Relaxed surfaces of Ni3Mn2Sn2 (P-4m2)

Miller indices refer to the conventional cell with roughly a = 4.2 Å, c = 6.0 Å. A slab's termination, or an adsorbate's site, needn't be the most stable one. Unless it was free, the lattice is the bulk crystal's, which may come from another functional.

A (100) slab (6 Mn, 9 Ni and 6 Sn atoms, net moment 24.8 μB), relaxed in RPBE with the first 10 atoms held:
21
Lattice="4.2592 0 0 0 6.087 0 0 0 24.9281" pbc="T T F"
Sn 2.13 4.548 5.688
Mn 2.13 1.483 5.957
Ni 0 6.063 6.131
Ni 2.13 3.107 7.945
Mn 0 4.525 8.03
Ni 2.13 6.024 7.995
Sn 0 1.648 8.097
Ni 0 0 10.149
Mn 2.13 1.54 10.149
Sn 2.13 4.477 10.149
Sn 0 1.604 12.281
Ni 2.13 3.046 12.269
Mn 0 4.547 12.284
Ni 2.13 6.085 12.281
Mn 2.13 1.558 14.405
Sn 2.13 4.447 14.409
Ni 0 6.077 14.415
Ni 2.13 0.023 16.366
Ni 2.13 2.996 16.542
Mn 0 4.531 16.52
Sn 0 1.522 16.683

A (100) slab with H added as an adsorbate (1 H, 12 Mn, 18 Ni and 12 Sn atoms, net moment 49.3 μB), relaxed in RPBE with the first 20 atoms held:
43
Lattice="4.2592 6.087 0 -4.2592 6.087 0 0 0 24.9281" pbc="T T F"
Sn -2.13 4.548 5.688
Sn 2.13 4.548 5.688
Mn -2.13 7.57 5.957
Mn 2.13 7.57 5.957
Ni 0 6.063 6.131
Ni 0 12.15 6.131
Ni -2.13 3.107 7.945
Ni 2.13 3.107 7.945
Mn 0 4.525 8.03
Ni -2.13 6.024 7.995
Ni 2.13 6.024 7.995
Mn 0 10.612 8.03
Sn 0 1.648 8.097
Sn 0 7.735 8.097
Ni 0 0 10.149
Sn -2.13 4.477 10.149
Sn 2.13 4.477 10.149
Ni 0 6.087 10.149
Mn -2.13 7.627 10.149
Mn 2.13 7.627 10.149
Sn -0.003 1.602 12.286
Mn 0.003 4.54 12.269
Ni -2.13 6.099 12.26
Ni 2.13 6.085 12.312
Sn 0.003 7.689 12.286
Ni -2.13 9.119 12.275
Ni 2.13 9.123 12.252
Mn -0.003 10.627 12.269
Sn 2.13 4.419 14.416
Sn -2.13 4.469 14.355
Ni 0.016 6.071 14.415
Ni 4.244 6.071 14.415
Mn -2.13 7.609 14.428
Mn 2.13 7.675 14.424
Ni 2.13 6.096 16.347
Ni -2.13 6.048 16.431
Ni -2.13 9.06 16.545
Sn -0.026 1.552 16.624
Ni -2.13 3.142 16.561
Mn 0.02 4.549 16.552
Sn 0.026 7.639 16.624
Mn -0.02 10.636 16.552
H -2.13 4.628 17.401

A (100) slab with H added as an adsorbate (1 H, 12 Mn, 18 Ni and 12 Sn atoms, net moment 49.3 μB), relaxed in RPBE with the first 20 atoms held:
43
Lattice="4.2592 6.087 0 -4.2592 6.087 0 0 0 24.9281" pbc="T T F"
Sn -2.13 4.548 5.688
Sn 2.13 4.548 5.688
Mn -2.13 7.57 5.957
Mn 2.13 7.57 5.957
Ni 0 6.063 6.131
Ni 0 12.15 6.131
Ni -2.13 3.107 7.945
Ni 2.13 3.107 7.945
Mn 0 4.525 8.03
Ni -2.13 6.024 7.995
Ni 2.13 6.024 7.995
Mn 0 10.612 8.03
Sn 0 1.648 8.097
Sn 0 7.735 8.097
Ni 0 0 10.149
Sn -2.13 4.477 10.149
Sn 2.13 4.477 10.149
Ni 0 6.087 10.149
Mn -2.13 7.627 10.149
Mn 2.13 7.627 10.149
Sn -0.008 1.602 12.284
Mn 0 4.54 12.269
Ni -2.132 6.099 12.259
Ni 2.125 6.085 12.311
Sn -0.001 7.689 12.286
Ni -2.134 9.117 12.274
Ni 2.125 9.125 12.253
Mn -0.008 10.627 12.269
Sn 2.128 4.415 14.414
Sn -2.138 4.472 14.354
Ni 0.009 6.07 14.412
Ni 4.228 6.073 14.411
Mn -2.144 7.603 14.43
Mn 2.115 7.68 14.425
Ni 2.108 6.101 16.342
Ni -2.157 6.036 16.435
Mn 0.021 4.542 16.526
Ni -2.151 9.047 16.541
Sn -0.056 1.558 16.617
Ni -2.159 3.158 16.567
Sn 0.002 7.628 16.63
Mn -0.049 10.635 16.551
H -2.479 4.636 17.394

A (100) slab with H added as an adsorbate (1 H, 12 Mn, 18 Ni and 12 Sn atoms, net moment 49.7 μB), relaxed in RPBE with the first 22 atoms held:
43
Lattice="4.2592 6.087 0 -4.2592 6.087 0 0 0 24.9281" pbc="T T F"
Sn 0 1.519 5.744
Sn 0 7.606 5.744
Mn 0 4.527 5.91
Ni -2.13 9.081 5.89
Ni 2.13 9.081 5.89
Mn 0 10.614 5.91
Ni -2.13 6.108 6.061
Ni 2.13 6.108 6.061
Sn -2.13 4.449 8.019
Sn 2.13 4.449 8.019
Ni 0 6.077 8.015
Mn -2.13 7.642 8.021
Mn 2.13 7.642 8.021
Ni 0 12.164 8.015
Sn 0 1.61 10.149
Ni -2.13 3.044 10.149
Ni 2.13 3.044 10.149
Mn 0 4.547 10.149
Ni -2.13 6.087 10.149
Ni 2.13 6.087 10.149
Sn 0 7.697 10.149
Mn 0 10.634 10.149
Ni 0 12.164 12.231
Sn -2.126 4.473 12.289
Sn 2.126 4.473 12.289
Ni 0 6.092 12.286
Mn -2.106 7.631 12.272
Mn 2.106 7.631 12.272
Sn 0 1.656 14.235
Mn 0 4.54 14.425
Ni -2.147 6.064 14.432
Ni 2.147 6.064 14.432
Sn 0 7.736 14.384
Mn 0 10.621 14.398
Ni -2.128 3.089 14.473
Ni 2.128 3.089 14.473
Ni 0 0.033 16.299
Ni 0 6.075 16.328
Mn -2.237 7.604 16.538
Mn 2.237 7.604 16.538
Sn -2.152 4.547 16.69
Sn 2.152 4.547 16.69
H 0 1.304 17.263

A (100) slab (12 Mn, 18 Ni and 12 Sn atoms, net moment 49.9 μB), relaxed in RPBE with the first 20 atoms held:
42
Lattice="4.2592 6.087 0 -4.2592 6.087 0 0 0 24.9281" pbc="T T F"
Sn -2.13 4.548 5.688
Sn 2.13 4.548 5.688
Mn -2.13 7.57 5.957
Mn 2.13 7.57 5.957
Ni 0 6.063 6.131
Ni 0 12.15 6.131
Ni -2.13 3.107 7.945
Ni 2.13 3.107 7.945
Mn 0 4.525 8.03
Ni -2.13 6.024 7.995
Ni 2.13 6.024 7.995
Mn 0 10.612 8.03
Sn 0 1.648 8.097
Sn 0 7.735 8.097
Ni 0 0 10.149
Sn -2.13 4.477 10.149
Sn 2.13 4.477 10.149
Ni 0 6.087 10.149
Mn -2.13 7.627 10.149
Mn 2.13 7.627 10.149
Sn -0.001 1.603 12.276
Ni -2.13 3.047 12.269
Ni 2.129 3.046 12.268
Mn -0.001 4.541 12.28
Ni -2.13 6.081 12.281
Ni 2.129 6.08 12.285
Sn 0 7.69 12.276
Mn -0.001 10.628 12.28
Sn -2.131 4.443 14.408
Sn 2.128 4.443 14.409
Ni -0.001 6.073 14.407
Mn -2.131 7.64 14.401
Mn 2.128 7.642 14.4
Ni -0.003 12.16 14.407
Ni -2.13 6.104 16.363
Ni 2.129 6.112 16.363
Mn 0.001 4.531 16.519
Ni -2.13 9.077 16.539
Ni 2.129 9.084 16.544
Mn -0.004 10.619 16.52
Sn -0.001 1.519 16.669
Sn -0.001 7.606 16.669

A (100) slab with CH3 added as an adsorbate (1 C, 3 H, 12 Mn, 18 Ni and 12 Sn atoms, net moment 49.5 μB), relaxed in RPBE with the first 22 atoms held:
46
Lattice="4.2592 6.087 0 -4.2592 6.087 0 0 0 24.9281" pbc="T T F"
Sn 0 1.519 5.744
Sn 0 7.606 5.744
Mn 0 4.527 5.91
Ni -2.13 9.081 5.89
Ni 2.13 9.081 5.89
Mn 0 10.614 5.91
Ni -2.13 6.108 6.061
Ni 2.13 6.108 6.061
Sn -2.13 4.449 8.019
Sn 2.13 4.449 8.019
Ni 0 6.077 8.015
Mn -2.13 7.642 8.021
Mn 2.13 7.642 8.021
Ni 0 12.164 8.015
Sn 0 1.61 10.149
Ni -2.13 3.044 10.149
Ni 2.13 3.044 10.149
Mn 0 4.547 10.149
Ni -2.13 6.087 10.149
Ni 2.13 6.087 10.149
Sn 0 7.697 10.149
Mn 0 10.634 10.149
Ni 0 12.164 12.244
Sn -2.13 4.472 12.289
Sn 2.131 4.472 12.289
Ni 0 6.093 12.276
Mn -2.122 7.631 12.27
Mn 2.123 7.631 12.27
Sn 0 1.632 14.287
Mn 0 4.526 14.399
Ni -2.139 6.066 14.426
Ni 2.14 6.066 14.427
Sn 0 7.746 14.357
Mn 0 10.642 14.436
Ni -2.123 3.085 14.47
Ni 2.124 3.084 14.47
Ni 0.001 6.073 16.295
Ni -0.002 0.078 16.416
Mn -2.184 7.593 16.521
Mn 2.184 7.594 16.52
Sn 2.144 4.549 16.666
Sn -2.143 4.551 16.665
C -0.009 1.256 18.083
H -0.872 1.935 18.307
H 0.83 1.968 18.28
H 0.012 0.523 18.901

A (100) slab with CH3 added as an adsorbate (1 C, 3 H, 12 Mn, 18 Ni and 12 Sn atoms, net moment 49.1 μB), relaxed in RPBE with the first 20 atoms held:
46
Lattice="4.2592 6.087 0 -4.2592 6.087 0 0 0 24.9281" pbc="T T F"
Sn -2.13 4.548 5.688
Sn 2.13 4.548 5.688
Mn -2.13 7.57 5.957
Mn 2.13 7.57 5.957
Ni 0 6.063 6.131
Ni 0 12.15 6.131
Ni -2.13 3.107 7.945
Ni 2.13 3.107 7.945
Mn 0 4.525 8.03
Ni -2.13 6.024 7.995
Ni 2.13 6.024 7.995
Mn 0 10.612 8.03
Sn 0 1.648 8.097
Sn 0 7.735 8.097
Ni 0 0 10.149
Sn -2.13 4.477 10.149
Sn 2.13 4.477 10.149
Ni 0 6.087 10.149
Mn -2.13 7.627 10.149
Mn 2.13 7.627 10.149
Sn -0.011 1.601 12.285
Ni -2.132 3.057 12.265
Mn 0.005 4.532 12.266
Ni -2.122 6.094 12.261
Ni 2.124 6.093 12.314
Sn 0.006 7.696 12.277
Ni -2.132 9.1 12.267
Mn -0.006 10.631 12.266
Sn 2.156 4.396 14.396
Sn -2.155 4.489 14.381
Ni 0.022 6.061 14.379
Ni 4.212 6.08 14.408
Mn -2.146 7.573 14.441
Mn 2.108 7.705 14.428
Ni 2.103 6.084 16.317
Mn 0.047 4.532 16.447
Ni -2.181 6.028 16.497
Ni -2.157 9.04 16.528
Mn -0.066 10.634 16.546
Sn -0.082 1.583 16.568
Ni -2.178 3.191 16.606
Sn -0.002 7.613 16.58
C -2.72 4.609 18.192
H -2.169 5.507 18.545
H -2.163 3.751 18.631
H 0.567 10.719 18.727
